Relaxed surfaces of Dy4NaGe3O13 (P-3)

Miller indices refer to the conventional cell with roughly a = 9.6 Å, c = 6.8 Å. A slab's termination, or an adsorbate's site, needn't be the most stable one. Unless it was free, the lattice is the bulk crystal's, which may come from another functional.

A (0001) slab (16 Dy, 12 Ge, 4 Na and 52 O atoms), relaxed in r2SCAN with the first 32 atoms held:
84
Lattice="9.4935 0 0 -4.7467 8.2216 0 0 0 29.0912" pbc="T T F"
Dy -1.122 2.064 12.821
O 0.479 3.973 12.809
O -1.546 5.82 12.809
Dy 3.52 6.218 12.821
O 1.066 6.65 12.809
Dy -2.398 8.161 12.821
Ge 5.873 0.151 12.867
O 4.336 0.977 12.934
Ge 1.941 3.06 12.867
O 6.48 3.267 12.934
O 3.425 3.979 12.934
Ge 6.426 5.011 12.867
O 7.112 0.559 14.036
O 1.675 1.783 14.036
O 5.454 5.88 14.036
Na 0 5.481 14.508
Na 4.747 2.741 14.583
O -0.707 2.342 15.055
O 3.072 6.438 15.055
O -2.365 7.663 15.055
Ge -1.68 3.211 16.224
O 1.322 4.243 16.157
O -1.733 4.955 16.157
Ge 2.806 5.162 16.224
O 0.411 7.245 16.157
Ge -1.127 8.071 16.224
Dy 7.145 0.06 16.27
O 3.681 1.571 16.282
Dy 1.226 2.003 16.27
O 6.292 2.402 16.282
O 4.267 4.248 16.282
Dy 5.869 6.158 16.27
Na 0 5.481 7.664
O -0.799 1.855 8.443
O 3.54 6.602 8.443
O -2.741 7.986 8.443
O 1.479 4.152 8.845
O -1.89 4.865 8.845
O 0.412 7.426 8.845
Ge -1.698 3.164 9.265
Ge 2.856 5.169 9.265
Ge -1.158 8.11 9.265
Dy 7.228 0.141 9.438
O 3.61 1.61 9.448
Dy 1.255 1.892 9.438
O 6.294 2.321 9.448
O 4.336 4.291 9.448
Dy 5.758 6.189 9.438
O 0 0 10.593
O -0.714 3.229 10.747
O 2.308 5.989 10.747
O -1.594 7.226 10.747
Dy 4.747 2.741 10.985
Dy 0 5.481 11.179
O 6.697 0.826 11.464
O 2.114 2.009 11.464
O 5.43 5.386 11.464
O 0 0 12.093
O 0 0 16.998
O -0.683 2.835 17.627
O 2.633 6.212 17.627
O -1.95 7.395 17.627
Dy 4.747 2.741 17.913
Dy 0 5.481 18.106
O 6.34 0.996 18.345
O 2.439 2.233 18.345
O 5.461 4.993 18.345
O 0 0 18.498
O 0.411 3.931 19.643
O -1.548 5.9 19.643
O 1.137 6.612 19.643
Dy -1.011 2.033 19.653
Dy 3.492 6.33 19.653
Dy -2.481 8.081 19.653
Ge 5.905 0.111 19.827
Ge 1.891 3.052 19.827
Ge 6.445 5.058 19.827
O 4.335 0.795 20.246
O 6.637 3.357 20.246
O 3.268 4.07 20.246
O 7.488 0.235 20.648
O 1.207 1.619 20.648
O 5.546 6.367 20.648
Na 4.747 2.741 21.427

A (0001) slab (16 Dy, 12 Ge, 4 Na and 52 O atoms), relaxed in r2SCAN with the first 33 atoms held:
84
Lattice="9.4935 0 0 -4.7467 8.2216 0 0 0 28.5449" pbc="T T F"
O 0 0 11.882
Dy -1.122 2.064 12.821
O 0.479 3.973 12.809
O -1.546 5.82 12.809
Dy 3.52 6.218 12.821
O 1.066 6.65 12.809
Dy -2.398 8.161 12.821
Ge 5.873 0.151 12.867
O 4.336 0.977 12.934
Ge 1.941 3.06 12.867
O 6.48 3.267 12.934
O 3.425 3.979 12.934
Ge 6.426 5.011 12.867
O 7.112 0.559 14.036
O 1.675 1.783 14.036
O 5.454 5.88 14.036
Na 0 5.481 14.508
Na 4.747 2.741 14.583
O -0.707 2.342 15.055
O 3.072 6.438 15.055
O -2.365 7.663 15.055
Ge -1.68 3.211 16.224
O 1.322 4.243 16.157
O -1.733 4.955 16.157
Ge 2.806 5.162 16.224
O 0.411 7.245 16.157
Ge -1.127 8.071 16.224
Dy 7.145 0.06 16.27
O 3.681 1.571 16.282
Dy 1.226 2.003 16.27
O 6.292 2.402 16.282
O 4.267 4.248 16.282
Dy 5.869 6.158 16.27
Na 0 5.481 7.664
Na 4.747 2.741 7.845
O -0.821 1.853 8.355
O 3.553 6.584 8.355
O -2.731 8.006 8.355
O 1.57 4.093 8.627
O -1.987 4.815 8.627
O 0.417 7.535 8.627
Ge -1.696 3.17 9.186
Ge 2.85 5.168 9.186
Ge -1.153 8.106 9.186
Dy 7.235 0.119 9.413
O 3.625 1.619 9.376
Dy 1.233 1.896 9.413
O 6.278 2.33 9.376
O 4.337 4.272 9.376
Dy 5.773 6.206 9.413
O 0 0 10.4
O -0.677 3.265 10.633
O 2.257 6.002 10.633
O -1.58 7.175 10.633
Dy 4.747 2.741 11.141
Dy 0 5.481 11.269
O 6.607 0.842 11.399
O 2.172 2.079 11.399
O 5.461 5.301 11.399
O 0 0 16.904
O -0.62 2.819 17.56
O 2.615 6.275 17.56
O -1.995 7.349 17.56
Dy 4.747 2.741 18.125
Dy 0 5.481 18.183
O 6.485 0.947 18.27
O 2.325 2.132 18.27
O 5.431 5.142 18.27
O 0 0 18.406
Dy -1.031 2.014 19.604
O 0.398 3.913 19.641
O -1.558 5.92 19.641
Dy 3.518 6.322 19.604
O 1.159 6.61 19.641
Dy -2.487 8.107 19.604
Ge 5.936 0.124 19.76
O 4.33 0.831 19.834
Ge 1.886 3.019 19.76
O 6.608 3.334 19.834
O 3.302 4.056 19.834
Ge 6.418 5.079 19.76
O 7.498 0.238 20.607
O 1.204 1.609 20.607
O 5.538 6.374 20.607
